Relaxed structures: Im-3m V(110) on F-43m BN(110)

3 cells of V(110) on 2 of BN(110), with [1-1-1] along [1-10]; the film is strained by −1.0% and −1.0% in the plane and +1.5% along its normal. The learned potential PET-MAD placed the film on the substrate, for up to three pairs of terminations. DFT then relaxed up to 6 Å on each side of the interface, with the rest of the substrate held and the rest of the film rigid, and the same atoms of each slab alone.

The interface (B22N22V18), relaxed in r2SCAN+rVV10:
62
Lattice="2.5531 0 0 0 7.2211 0 0 0 38.4" pbc="T T F"
N 1.276 2.765 6.693
N 1.276 6.375 6.693
B 2.553 3.421 6.912
B 2.553 7.031 6.912
N 2.553 0.923 7.933
B 1.276 1.801 7.916
N 2.553 4.534 7.933
B 1.276 5.412 7.916
N 1.276 2.706 9.241
N 1.276 6.317 9.241
B 0 3.607 9.257
B 0 7.217 9.257
N 0 0.903 10.509
B 1.276 1.805 10.509
N 0 4.513 10.509
B 1.276 5.416 10.509
B 0 0 11.786
N 1.276 2.708 11.786
B 0 3.611 11.786
N 1.276 6.319 11.786
N 0 0.903 13.062
B 1.276 1.805 13.062
N 0 4.513 13.062
B 1.276 5.416 13.062
B 0 0 14.339
N 1.276 2.708 14.339
B 0 3.611 14.339
N 1.276 6.319 14.339
N 0 0.903 15.615
B 1.276 1.805 15.615
N 0 4.513 15.615
B 1.276 5.416 15.615
N 1.276 2.716 16.893
B 0 3.615 16.894
N 1.277 6.312 16.896
B 2.553 7.214 16.878
N 2.548 0.9 18.134
B 1.282 1.792 18.163
N 0.005 4.53 18.198
B 1.271 5.413 18.186
B 2.507 0.01 19.38
N 1.315 2.665 19.422
B 0.05 3.54 19.423
N 1.243 6.371 19.49
V 1.133 0.825 21.081
V 2.534 5.597 21.138
V 1.459 3.293 21.318
V 1.749 6.847 23.247
V 0.023 2.025 23.322
V 0.812 4.467 23.369
V 0.902 0.843 25.399
V 0.027 5.651 25.409
V 1.689 3.222 25.459
V 0.026 2.041 27.556
V 0.877 4.448 27.556
V 1.728 6.855 27.556
V 0.878 0.835 29.713
V 1.729 3.242 29.713
V 0.027 5.649 29.713
V 0.027 2.039 31.713
V 0.878 4.446 31.713
V 1.729 6.853 31.713

The strained slab of Im-3m V(110) alone (V18), relaxed in r2SCAN+rVV10:
18
Lattice="2.5531 0 0 0 7.2211 0 0 0 24" pbc="T T F"
V 0.867 0.839 6.821
V 1.718 3.246 6.821
V 0.016 5.653 6.821
V 0.015 2.043 8.833
V 0.867 4.45 8.833
V 1.718 6.857 8.833
V 0.867 0.84 10.932
V 1.718 3.247 10.932
V 0.015 5.654 10.932
V 0.016 2.043 13.057
V 0.867 4.45 13.057
V 1.718 6.857 13.057
V 0.867 0.837 15.214
V 1.718 3.245 15.214
V 0.016 5.652 15.214
V 0.016 2.041 17.214
V 0.867 4.448 17.214
V 1.718 6.855 17.214
